Relaxed structures: Pbca PdS2(001) on I-42d MgGeP2(100)

2 cells of PdS2(001) on 1 of MgGeP2(100), with [010] along [010]; the film is strained by +3.4% and −3.4% in the plane and +0.5% along its normal. The learned potential PET-MAD placed the film on the substrate, for up to three pairs of terminations. DFT then relaxed up to 6 Å on each side of the interface, with the rest of the substrate held and the rest of the film rigid, and the same atoms of each slab alone.

The interface (14 Ge, 14 Mg, 28 P, 24 Pd and 48 S atoms), relaxed in r2SCAN+rVV10:
128
Lattice="5.7457 0 0 0 10.5878 0 0 0 56" pbc="T T F"
P 3.9 5.692 7.349
P 2.239 4.255 7.53
Ge 3.332 2.536 8.786
Ge 0.035 5.057 8.842
Mg 3.176 7.465 8.977
Mg 5.265 0.74 9.198
P 1.728 1.377 10.142
P 1.16 6.672 10.148
P 4.499 3.845 10.34
P 4.306 9.283 10.359
Mg 2.848 5.29 11.649
Ge 0.003 7.956 11.684
Ge 2.838 10.586 11.661
Mg 0.169 2.516 11.813
P 1.436 9.264 12.951
P 4.136 1.323 13.124
P 4.483 6.617 13.124
P 1.436 3.97 13.297
Mg 0 0 14.56
Ge 2.873 2.647 14.56
Ge 0 5.294 14.56
Mg 2.873 7.941 14.56
P 4.309 3.97 15.824
P 1.61 1.323 15.997
P 1.263 6.617 15.997
P 4.309 9.264 16.17
Ge 2.873 0 17.433
Mg 0 2.647 17.433
Mg 2.873 5.294 17.433
Ge 0 7.941 17.433
P 1.436 9.264 18.697
P 4.136 1.323 18.87
P 4.483 6.617 18.87
P 1.436 3.97 19.043
Mg 0 0 20.306
Ge 2.873 2.647 20.306
Ge 0 5.294 20.306
Mg 2.873 7.941 20.306
P 4.309 3.97 21.569
P 1.61 1.323 21.743
P 1.263 6.617 21.743
P 4.313 9.267 21.904
Mg 5.656 2.554 23.147
Mg 2.804 5.243 23.108
Ge 0.018 7.998 23.198
Ge 2.881 10.544 23.207
P 4.336 6.674 24.466
P 1.412 9.335 24.581
P 4.137 1.225 24.692
P 1.367 3.912 24.663
Ge 5.603 5.262 25.741
Ge 2.428 2.219 25.984
Mg 2.986 7.973 26.151
Mg 0.268 0.449 26.35
P 4.047 3.732 26.898
P 1.008 6.524 27.326
S 5.317 8.047 27.683
S 5.487 2.683 28.035
S 2.737 9.373 28.342
S 2.951 4.121 28.891
Pd 0.58 9.905 28.857
Pd 0.655 4.848 28.998
Pd 3.455 7.323 29.137
Pd 3.547 1.925 29.247
S 4.155 10.377 29.568
S 1.386 1.251 29.94
S 4.236 5.291 29.959
S 1.42 6.731 30.138
S 4.526 2.35 32.221
S 1.657 3.938 32.241
S 4.53 7.661 32.242
S 1.669 9.252 32.236
Pd 1.019 1.815 32.82
Pd 1.032 7.115 32.814
Pd 3.889 4.471 32.867
Pd 3.89 9.77 32.876
S 3.242 1.296 33.495
S 0.366 5.005 33.489
S 3.242 6.59 33.495
S 0.366 10.299 33.489
S 0.36 2.36 36.033
S 3.24 3.944 36.032
S 0.36 7.654 36.033
S 3.24 9.238 36.032
Pd 3.886 1.827 36.659
Pd 1.013 4.473 36.657
Pd 3.886 7.121 36.659
Pd 1.013 9.767 36.657
S 1.662 1.295 37.281
S 4.534 5.004 37.283
S 1.662 6.589 37.281
S 4.534 10.298 37.283
S 4.534 2.358 39.825
S 1.669 3.939 39.828
S 4.534 7.652 39.825
S 1.669 9.233 39.828
Pd 3.889 4.475 40.449
Pd 3.889 9.769 40.449
Pd 1.015 1.826 40.454
Pd 1.015 7.12 40.454
S 3.242 1.296 41.077
S 0.366 5.005 41.072
S 3.242 6.59 41.077
S 0.366 10.299 41.072
S 0.36 2.36 43.616
S 3.24 3.944 43.615
S 0.36 7.654 43.616
S 3.24 9.238 43.615
Pd 3.886 1.827 44.241
Pd 1.013 4.473 44.24
Pd 3.886 7.121 44.241
Pd 1.013 9.767 44.24
S 1.662 1.297 44.857
S 4.538 5.006 44.857
S 1.662 6.591 44.857
S 4.538 10.299 44.857
S 4.537 2.356 47.4
S 1.667 3.94 47.403
S 4.537 7.65 47.4
S 1.667 9.234 47.403
Pd 1.018 1.815 47.998
Pd 3.892 4.48 47.994
Pd 1.018 7.109 47.998
Pd 3.892 9.774 47.994
S 3.239 1.297 48.655
S 0.366 4.999 48.654
S 3.239 6.59 48.655
S 0.366 10.293 48.654

The strained slab of Pbca PdS2(001) alone (24 Pd and 48 S atoms), relaxed in r2SCAN+rVV10:
72
Lattice="5.7457 0 0 0 10.5878 0 0 0 33.6" pbc="T T F"
S 3.416 0.303 6.689
S 0.544 4.008 6.689
S 3.416 5.597 6.689
S 0.543 9.301 6.689
Pd 5.632 0.82 7.358
Pd 2.759 3.49 7.358
Pd 5.632 6.114 7.359
Pd 2.759 8.784 7.358
S 2.111 1.358 7.952
S 4.984 2.953 7.952
S 2.111 6.652 7.952
S 4.984 8.246 7.953
S 4.992 0.305 10.477
S 2.119 4.007 10.478
S 4.992 5.599 10.477
S 2.119 9.301 10.478
Pd 2.77 0.833 11.103
Pd 5.641 3.48 11.105
Pd 2.769 6.127 11.103
Pd 5.641 8.774 11.105
S 0.549 1.364 11.732
S 3.418 2.949 11.737
S 0.549 6.658 11.732
S 3.418 8.243 11.737
S 3.42 0.303 14.274
S 0.555 4.013 14.276
S 3.42 5.597 14.274
S 0.555 9.307 14.276
Pd 5.647 0.832 14.9
Pd 2.775 3.48 14.901
Pd 5.647 6.126 14.9
Pd 2.775 8.774 14.901
S 2.127 1.363 15.526
S 4.999 2.948 15.524
S 2.127 6.657 15.526
S 4.999 8.242 15.524
S 4.992 0.298 18.071
S 2.126 4.011 18.067
S 4.992 5.592 18.071
S 2.126 9.305 18.067
Pd 2.772 0.834 18.692
Pd 5.645 3.479 18.696
Pd 2.772 6.128 18.692
Pd 5.645 8.773 18.696
S 0.549 1.364 19.314
S 3.418 2.949 19.32
S 0.549 6.658 19.314
S 3.418 8.243 19.32
S 3.42 0.303 21.857
S 0.555 4.013 21.859
S 3.42 5.597 21.857
S 0.555 9.307 21.859
Pd 5.647 0.832 22.482
Pd 2.775 3.48 22.484
Pd 5.647 6.126 22.482
Pd 2.775 8.774 22.484
S 2.123 1.365 23.1
S 4.999 2.95 23.099
S 2.123 6.658 23.1
S 4.999 8.244 23.099
S 4.994 0.299 25.645
S 2.123 4.009 25.642
S 4.994 5.593 25.645
S 2.123 9.303 25.642
Pd 2.769 0.839 26.237
Pd 5.642 3.468 26.241
Pd 2.769 6.133 26.237
Pd 5.642 8.762 26.241
S 0.549 1.358 26.896
S 3.421 2.95 26.897
S 0.549 6.652 26.896
S 3.421 8.243 26.897

The interface (14 Ge, 14 Mg, 28 P, 24 Pd and 48 S atoms), relaxed in r2SCAN+rVV10:
128
Lattice="5.7457 0 0 0 10.5878 0 0 0 56" pbc="T T F"
P 0.768 8.489 7.245
P 5 6.987 7.449
Mg 2.767 7.796 8.661
Ge 2.406 3.184 8.934
Mg 0.284 10.153 9.006
Ge 5.506 5.594 9.127
P 4.334 3.839 10.053
P 1.694 1.324 10.2
P 1.367 6.554 10.449
P 4.221 9.187 10.448
Mg 0.039 2.579 11.732
Mg 2.969 5.184 11.805
Ge 0.014 7.936 11.758
Ge 2.885 10.585 11.754
P 1.436 9.264 13.027
P 4.136 1.323 13.2
P 4.483 6.617 13.2
P 1.436 3.97 13.373
Mg 0 0 14.636
Ge 2.873 2.647 14.636
Ge 0 5.294 14.636
Mg 2.873 7.941 14.636
P 4.309 3.97 15.9
P 1.61 1.323 16.073
P 1.263 6.617 16.073
P 4.309 9.264 16.246
Ge 2.873 0 17.509
Mg 0 2.647 17.509
Mg 2.873 5.294 17.509
Ge 0 7.941 17.509
P 1.436 9.264 18.773
P 4.136 1.323 18.946
P 4.483 6.617 18.946
P 1.436 3.97 19.119
Mg 0 0 20.382
Ge 2.873 2.647 20.382
Ge 0 5.294 20.382
Mg 2.873 7.941 20.382
P 4.309 3.97 21.645
P 1.61 1.323 21.819
P 1.263 6.617 21.819
P 4.255 9.326 21.968
Ge 0.008 8.032 23.144
Mg 2.768 5.208 23.164
Ge 2.877 0.028 23.347
Mg 0.059 2.644 23.333
P 4.456 6.631 24.514
P 1.453 9.13 24.594
P 4.163 1.327 24.809
P 1.491 4.104 25.018
Mg 1.887 6.746 25.789
Ge 5.131 4.69 25.936
Mg 5.319 10.051 26.09
Ge 3.156 2.924 26.393
P 4.054 7.796 26.362
P 5.627 6.56 27.274
S 3.154 0.312 28.445
S 0.37 9.3 28.535
S 0.259 3.956 28.874
S 3.044 5.569 28.915
Pd 5.386 0.794 29.16
Pd 2.581 8.785 29.198
Pd 2.464 3.414 29.427
Pd 5.381 6.128 29.561
S 1.878 1.225 29.824
S 4.779 8.368 29.861
S 4.704 2.839 30.014
S 1.961 6.732 30.157
S 4.949 0.314 32.345
S 2.083 4.002 32.329
S 4.978 5.628 32.261
S 2.074 9.324 32.356
Pd 5.608 3.492 32.927
Pd 2.735 6.145 32.912
Pd 2.731 0.844 32.979
Pd 5.6 8.793 32.989
S 0.506 1.377 33.582
S 3.376 2.962 33.588
S 0.506 6.671 33.582
S 3.376 8.256 33.588
S 3.378 0.316 36.125
S 0.512 4.026 36.126
S 3.378 5.609 36.125
S 0.512 9.32 36.126
Pd 5.605 0.845 36.75
Pd 2.732 3.493 36.752
Pd 5.605 6.139 36.75
Pd 2.732 8.786 36.752
S 2.084 1.376 37.377
S 4.956 2.961 37.374
S 2.084 6.67 37.377
S 4.956 8.255 37.374
S 4.949 0.311 39.921
S 2.084 4.024 39.918
S 4.949 5.605 39.921
S 2.084 9.318 39.918
Pd 2.729 0.847 40.542
Pd 5.603 3.492 40.547
Pd 2.729 6.141 40.542
Pd 5.603 8.786 40.547
S 0.506 1.377 41.165
S 3.376 2.962 41.17
S 0.506 6.671 41.165
S 3.376 8.256 41.17
S 3.378 0.316 43.708
S 0.512 4.026 43.709
S 3.378 5.609 43.708
S 0.512 9.32 43.709
Pd 5.605 0.845 44.333
Pd 2.732 3.493 44.334
Pd 5.605 6.139 44.333
Pd 2.732 8.786 44.334
S 4.956 2.963 44.95
S 4.956 8.257 44.95
S 2.08 1.377 44.95
S 2.08 6.671 44.95
S 4.951 0.312 47.496
S 2.081 4.022 47.493
S 4.951 5.606 47.496
S 2.081 9.316 47.493
Pd 2.726 0.852 48.087
Pd 5.6 3.481 48.091
Pd 2.726 6.146 48.087
Pd 5.6 8.775 48.091
S 0.507 1.371 48.747
S 3.379 2.962 48.748
S 0.507 6.665 48.747
S 3.379 8.256 48.748
